Relaxed surfaces of ZrTiNb2N5 (Cm)

Miller indices refer to the conventional cell with roughly a = 9.7 Å, b = 4.3 Å, c = 6.9 Å, beta = 135.0°. A slab's termination, or an adsorbate's site, needn't be the most stable one. Unless it was free, the lattice is the bulk crystal's, which may come from another functional.

A (010) slab (25 N, 10 Nb, 5 Ti and 5 Zr atoms), relaxed in r2SCAN:
45
Lattice="6.8721 0 0 0.0675 6.9624 0 0 0 23.5969" pbc="T T F"
N 3.43 3.507 7.354
Zr 2.662 1.362 7.531
N 0.67 2.259 7.541
N 6.136 4.701 7.497
N 2.287 6.162 7.516
N 4.711 0.692 7.552
Nb 5.545 2.724 7.688
Nb 1.507 4.241 7.691
Ti 4.243 5.591 7.684
N 2.709 1.326 9.586
N 5.58 2.781 9.641
N 1.431 4.141 9.631
N 4.157 5.656 9.629
N 0.03 0.048 9.702
Nb 4.969 0.706 9.67
Ti 0.661 1.938 9.708
Zr 6.233 4.993 9.69
Nb 1.999 6.278 9.695
N 4.75 0.662 11.798
Zr 2.728 1.499 11.798
N 0.72 2.202 11.798
Nb 5.516 2.696 11.798
N 3.501 3.549 11.798
Nb 1.484 4.27 11.798
N 6.169 4.755 11.798
Ti 4.191 5.424 11.798
N 2.286 6.261 11.798
N 0.03 0.048 13.895
Nb 4.969 0.706 13.927
Ti 0.661 1.938 13.888
Zr 6.233 4.993 13.907
Nb 1.999 6.278 13.902
N 2.709 1.326 14.011
N 5.58 2.781 13.956
N 1.431 4.141 13.966
N 4.157 5.656 13.968
Nb 5.545 2.724 15.909
Nb 1.507 4.241 15.905
Ti 4.243 5.591 15.913
N 4.711 0.692 16.045
Zr 2.662 1.362 16.066
N 0.67 2.259 16.056
N 6.136 4.701 16.1
N 2.287 6.162 16.081
N 3.43 3.507 16.243

A (40-1) slab (25 N, 10 Nb, 5 Ti and 5 Zr atoms), relaxed in r2SCAN with the first 9 atoms held:
45
Lattice="4.2984 0 0 -2.1492 10.8481 0 0 0 24.0324" pbc="T T F"
N 2.149 0.006 11.934
Nb 2.149 2.112 11.911
Zr 0 4.415 11.943
N 0 6.563 11.921
N 0 2.2 12.038
N 2.149 8.579 11.991
N 2.149 4.344 12.098
Ti 2.149 6.477 12.122
Nb 0 8.674 12.067
N 2.149 4.455 7.42
N 2.149 0.106 7.51
N 0 2.28 7.519
N 0 6.4 7.547
Zr 2.149 2.241 7.64
N 2.149 8.727 7.628
Nb 2.149 10.594 7.584
Nb 2.149 6.459 7.724
Ti 0 4.394 7.79
N 0 0.03 9.558
N 2.149 2.101 9.734
N 0 4.357 9.749
Nb 0 6.46 9.692
Nb 0 2.297 9.783
N 2.149 6.504 9.765
Zr 2.149 8.708 9.832
N 0 8.682 9.93
Ti 0 10.805 9.952
Zr 2.149 0.079 14.062
N 2.149 2.219 14.09
Nb 2.149 8.524 14.143
N 0 4.271 14.227
N 2.149 6.478 14.202
Ti 0 2.176 14.32
Nb 2.149 4.335 14.277
N 0 8.666 14.282
N 2.149 10.837 14.402
Ti 0 8.653 16.223
Nb 0 4.12 16.283
Zr 2.149 6.532 16.348
Nb 0 0.174 16.355
N 0 2.155 16.392
N 2.149 4.38 16.449
N 2.149 8.727 16.392
N 0 10.684 16.414
N 0 6.648 16.69

A (20-3) slab (25 N, 10 Nb, 5 Ti and 5 Zr atoms), relaxed in r2SCAN with the first 9 atoms held:
45
Lattice="4.2984 0 0 2.1492 11.0264 0 0 0 23.8538" pbc="T T F"
Zr 2.149 2.148 11.839
N 4.298 2.303 11.91
Nb 4.298 4.477 11.92
N 4.298 6.653 11.885
N 2.149 8.742 11.861
Ti 4.298 8.943 11.947
N 4.298 10.961 11.909
N 2.149 4.401 12.015
Nb 2.149 6.526 11.973
N 2.149 4.462 7.441
Zr 2.149 10.877 7.416
N 2.149 0.254 7.476
N 4.298 2.237 7.546
N 4.298 6.432 7.546
Ti 2.149 6.482 7.7
N 2.149 8.821 7.713
Nb 2.149 2.325 7.757
Nb 4.298 4.399 7.824
N 4.298 0.058 9.519
Nb 2.149 8.909 9.636
N 2.149 2.173 9.681
N 4.298 4.388 9.739
N 2.149 6.695 9.666
Zr 4.298 6.693 9.7
Ti 4.298 2.26 9.764
Nb 4.298 10.947 9.849
N 4.298 8.833 9.876
Nb 2.149 0.087 14.007
N 2.149 2.273 14.027
Zr 2.149 8.755 14.015
Nb 4.298 2.137 14.102
Ti 2.149 4.432 14.125
N 2.149 6.528 14.092
N 4.298 8.888 14.074
N 4.298 4.324 14.159
N 2.149 11.022 14.267
Nb 2.149 6.631 16.028
N 4.298 2.071 16.138
Nb 4.298 8.757 16.079
Ti 4.298 0.172 16.197
Zr 4.298 4.289 16.233
N 2.149 4.564 16.24
N 4.298 10.85 16.189
N 2.149 8.828 16.312
N 4.298 6.622 16.454

A (10-1) slab (15 N, 6 Nb, 3 Ti and 3 Zr atoms), relaxed in r2SCAN with the first 9 atoms held:
27
Lattice="4.2984 0 0 0 6.9627 0 0 0 24.6617" pbc="T T F"
N 2.149 1.261 10.936
Ti 0 1.478 10.955
N 0 6.246 11.609
Nb 2.149 6.153 11.733
Nb 0 4.189 12.321
N 2.149 4.147 12.434
Zr 2.149 1.951 12.97
N 0 2.12 12.989
N 2.149 6.832 13.726
N 0 4.62 7.467
Ti 2.149 4.551 7.69
N 2.149 2.718 8.132
Nb 0 2.782 8.49
N 0 0.702 8.866
Nb 2.149 0.84 9.044
N 2.149 5.606 9.374
Zr 0 5.568 9.482
N 0 3.456 10.318
N 0 4.655 14.516
Ti 2.149 4.673 14.495
N 2.149 2.657 15.084
Nb 2.149 0.515 15.514
Nb 0 2.657 15.518
N 0 0.595 15.951
N 2.149 5.584 16.287
Zr 0 5.446 16.515
N 0 3.475 17.111

A (100) slab (15 N, 6 Nb, 3 Ti and 3 Zr atoms), relaxed in r2SCAN with the first 9 atoms held:
27
Lattice="4.2984 0 0 0 6.8721 0 0 0 24.6597" pbc="T T F"
N 2.149 1.25 10.981
Nb 0 1.364 11.022
N 0 6.191 11.562
Ti 2.149 6.174 11.779
Zr 0 4.163 12.272
N 2.149 4.146 12.441
Nb 2.149 1.971 12.98
N 0 2.096 13.072
N 2.149 6.857 13.678
N 0 4.6 7.426
Nb 2.149 4.554 7.688
N 2.149 2.71 8.094
Ti 0 2.77 8.428
N 0 0.677 8.811
Zr 2.149 0.794 8.973
Nb 0 5.429 9.447
N 2.149 5.487 9.503
N 0 3.407 10.23
N 0 4.71 14.503
Nb 2.149 4.843 14.481
N 2.149 2.786 15.057
Ti 0 2.779 15.482
Zr 2.149 0.722 15.681
N 0 0.835 16.045
Nb 0 5.444 16.42
N 2.149 5.645 16.465
N 0 3.694 17.045

A (20-1) slab (15 N, 6 Nb, 3 Ti and 3 Zr atoms), relaxed in r2SCAN with the first 9 atoms held:
27
Lattice="4.2984 0 0 2.1492 4.8677 0 0 0 28.8254" pbc="T T F"
N 4.298 2.859 12.415
Nb 2.149 2.88 12.568
N 2.149 4.768 13.501
Nb 4.298 1.904 14.371
N 2.149 1.954 14.481
Ti 2.149 3.887 15.317
N 4.298 3.72 15.457
N 4.298 0.91 16.305
Zr 2.149 0.777 16.411
N 2.149 2.939 7.531
Nb 4.298 3.261 7.827
N 4.298 4.855 8.699
Nb 2.149 2.026 9.317
N 4.298 2.078 9.473
N 2.149 3.749 10.579
Ti 4.298 3.895 10.637
N 2.149 0.964 11.379
Zr 4.298 0.831 11.493
N 2.149 2.8 17.338
Nb 4.298 2.829 17.478
N 4.298 4.748 18.382
Nb 2.149 1.91 19.339
N 4.298 1.888 19.437
Ti 4.298 3.911 20.066
N 2.149 3.74 20.354
Zr 4.298 0.697 21.145
N 2.149 0.707 21.266

A (10-1) slab (30 N, 12 Nb, 6 Ti and 6 Zr atoms), relaxed in r2SCAN with the first 20 atoms held:
54
Lattice="4.2984 0 0 0 13.9255 0 0 0 25.3077" pbc="T T F"
N 2.149 6.832 10.936
N 2.149 13.794 10.936
N 0 4.709 11.582
Ti 2.149 4.926 11.601
N 0 11.671 11.582
Ti 2.149 11.889 11.601
N 2.149 2.731 12.255
N 2.149 9.694 12.255
Nb 0 2.638 12.379
Nb 0 9.601 12.379
Nb 2.149 0.674 12.967
Nb 2.149 7.637 12.967
N 0 0.632 13.08
N 0 7.595 13.08
Zr 0 5.399 13.616
N 2.149 5.568 13.635
Zr 0 12.361 13.616
N 2.149 12.531 13.635
N 0 3.317 14.372
N 0 10.28 14.372
N 0 10.09 7.641
N 2.149 1.136 8.125
N 2.149 8.072 8.245
Ti 0 1.052 8.324
Ti 0 8.305 8.281
N 0 6.141 8.697
N 0 13.157 8.725
Nb 2.149 6.247 9.094
Nb 2.149 13.199 9.092
Nb 0 11.082 9.169
N 2.149 4.169 9.555
N 2.149 11.14 9.633
Nb 0 4.31 9.682
N 0 2.091 10.027
Zr 2.149 2.052 10.13
N 0 9.068 10.133
Zr 2.149 9.033 10.185
Ti 0 1.234 15.103
Ti 0 8.237 15.092
N 2.149 8.174 15.13
N 2.149 1.166 15.169
Nb 2.149 5.975 15.599
N 0 13.089 15.724
N 0 6.171 15.756
Nb 0 4.025 16.146
Nb 2.149 13.079 16.142
Nb 0 10.932 16.188
N 2.149 4.185 16.622
N 2.149 11.001 16.56
N 0 2.148 16.982
Zr 2.149 9.039 17.022
Zr 2.149 1.946 17.141
N 0 9.002 17.131
N 2.149 13.913 17.733

A (110) slab (15 N, 6 Nb, 3 Ti and 3 Zr atoms), relaxed in r2SCAN with the first 9 atoms held:
27
Lattice="5.321 0 0 -0.927 5.2838 0 0 0 25.2424" pbc="T T F"
N 1.847 1.263 11.158
Ti 3.615 2.327 11.577
N 0.023 3.526 11.924
Nb 1.767 4.905 12.208
N 4.42 0.769 12.574
Nb 0.933 1.875 13.008
N 2.594 3.154 13.291
Zr 4.354 4.327 13.664
N 1.806 0.197 14.085
N 2.912 5.075 7.609
Ti 0.077 0.767 8.146
N 1.771 2.068 8.252
Nb 3.285 3.428 8.634
N -0.058 4.581 8.909
Nb 2.711 0.441 9.281
N 4.352 1.686 9.604
Zr 0.74 2.894 10.027
N 2.627 4.018 10.427
N 0.11 2.711 14.794
Ti 1.913 3.778 15.221
N 3.547 5.008 15.649
Nb 0.891 1.005 15.89
N 2.692 2.222 16.295
Nb 4.685 3.282 16.53
N 0.877 4.576 16.889
Zr 3.475 0.631 17.239
N -0.11 1.714 17.623
